Relaxed crystal structures

Ag2PbO2 (C2/c), relaxed in r2SCAN+rVV10:
{"group": "C2/c", "cell": {"a": 9.167, "b": 8.684, "c": 6.007, "beta": 134.47}, "sites": [["Pb", "4e", 0, 0.1252, 0.25], ["Ag", "4b", 0, 0.5, 0], ["Ag", "4c", 0.25, 0.25, 0], ["O", "8f", 0.1904, 0.0525, 0.1246]]}

AgPbAuO2 (C2/c), relaxed in r2SCAN+rVV10:
{"group": "C2/c", "cell": {"a": 9.229, "b": 8.902, "c": 6.125, "beta": 136.51}, "sites": [["Pb", "4e", 0, 0.1235, 0.25], ["Au", "4b", 0, 0.5, 0], ["Ag", "4c", 0.25, 0.25, 0], ["O", "8f", 0.1913, 0.0556, 0.1273]]}

AgPbAuO2 (C2/c), relaxed in r2SCAN+rVV10:
{"group": "C2/c", "cell": {"a": 9.062, "b": 8.711, "c": 5.945, "beta": 133.14}, "sites": [["Pb", "4e", 0, 0.1269, 0.25], ["Ag", "4b", 0, 0.5, 0], ["Au", "4c", 0.25, 0.25, 0], ["O", "8f", 0.1912, 0.0557, 0.1154]]}

KTlPbO2 (C2/m), relaxed in r2SCAN+rVV10:
{"group": "C2/m", "cell": {"a": 18.976, "b": 3.499, "c": 6.193, "beta": 95.81}, "sites": [["K", "4i", 0.2537, 0, 0.7411], ["Pb", "4i", 0.4063, 0, 0.1348], ["Tl", "4i", 0.9174, 0, 0.6329], ["O", "4i", 0.8441, 0, 0.97], ["O", "4i", 0.3472, 0, 0.4272]]}

KTlPbO2 (C2/m), relaxed in r2SCAN+rVV10:
{"group": "C2/m", "cell": {"a": 20.111, "b": 3.492, "c": 6.157, "beta": 107.36}, "sites": [["K", "4i", 0.2542, 0, 0.7451], ["Pb", "4i", 0.4046, 0, 0.2424], ["Tl", "4i", 0.9151, 0, 0.7434], ["O", "4i", 0.8443, 0, 0.0339], ["O", "4i", 0.3438, 0, 0.4881]]}

NaTlPbO2 (C2/m), relaxed in r2SCAN+rVV10:
{"group": "C2/m", "cell": {"a": 19.026, "b": 3.42, "c": 5.956, "beta": 107.47}, "sites": [["Na", "4i", 0.2523, 0, 0.7381], ["Pb", "4i", 0.3963, 0, 0.2307], ["Tl", "4i", 0.9091, 0, 0.7363], ["O", "4i", 0.831, 0, 0.0138], ["O", "4i", 0.3302, 0, 0.4783]]}

RbTlPbO2 (C2/m), relaxed in r2SCAN+rVV10:
{"group": "C2/m", "cell": {"a": 20.612, "b": 3.522, "c": 6.259, "beta": 107.33}, "sites": [["Rb", "4i", 0.255, 0, 0.7471], ["Pb", "4i", 0.4083, 0, 0.2482], ["Tl", "4i", 0.9178, 0, 0.7466], ["O", "4i", 0.8501, 0, 0.0444], ["O", "4i", 0.3497, 0, 0.4925]]}

RbTlPbO2 (P21/c), relaxed in r2SCAN+rVV10:
{"group": "P2_1/c", "cell": {"a": 9.86, "b": 7.198, "c": 6.126, "beta": 90.35}, "sites": [["Rb", "4e", -0.007, 0.1257, 0.7327], ["Pb", "4e", 0.3182, 0.1258, 0.0752], ["Tl", "4e", 0.3338, 0.6293, 0.0884], ["O", "4e", 0.2021, 0.1476, 0.394], ["O", "4e", 0.1978, 0.605, 0.4326]]}

TlPbCuO2 (P-1), relaxed in r2SCAN+rVV10:
{"group": "P-1", "cell": {"a": 6.167, "b": 7.325, "c": 4.952, "alpha": 90.26, "beta": 113.58, "gamma": 71.96}, "sites": [["Pb", "2i", 0.1594, 0.0862, 0.324], ["Tl", "2i", 0.1894, 0.5719, 0.3668], ["Cu", "2i", 0.5049, 0.7709, -0.0066], ["O", "2i", 0.2244, 0.8372, 0.0616], ["O", "2i", 0.2159, 0.302, 0.0739]]}

TlPbCuO2 (P-1), relaxed in r2SCAN+rVV10:
{"group": "P-1", "cell": {"a": 6.12, "b": 7.355, "c": 6.286, "alpha": 126.72, "beta": 119.55, "gamma": 72.23}, "sites": [["Pb", "2i", 0.1658, 0.2427, 0.3236], ["Tl", "2i", 0.1848, 0.7562, 0.3475], ["Cu", "2i", 0.503, 0.7662, -0.0184], ["O", "2i", 0.2201, 0.8655, 0.0472], ["O", "2i", 0.2122, 0.3394, 0.0773]]}

RbTlPbO2 (P21/c), relaxed in r2SCAN:
{"group": "P2_1/c", "cell": {"a": 10.084, "b": 7.276, "c": 6.174, "beta": 90.33}, "sites": [["Rb", "4e", -0.0074, 0.1249, 0.7334], ["Pb", "4e", 0.3117, 0.1271, 0.0747], ["Tl", "4e", 0.3284, 0.6297, 0.0897], ["O", "4e", 0.1984, 0.1497, 0.3917], ["O", "4e", 0.1962, 0.6045, 0.4337]]}
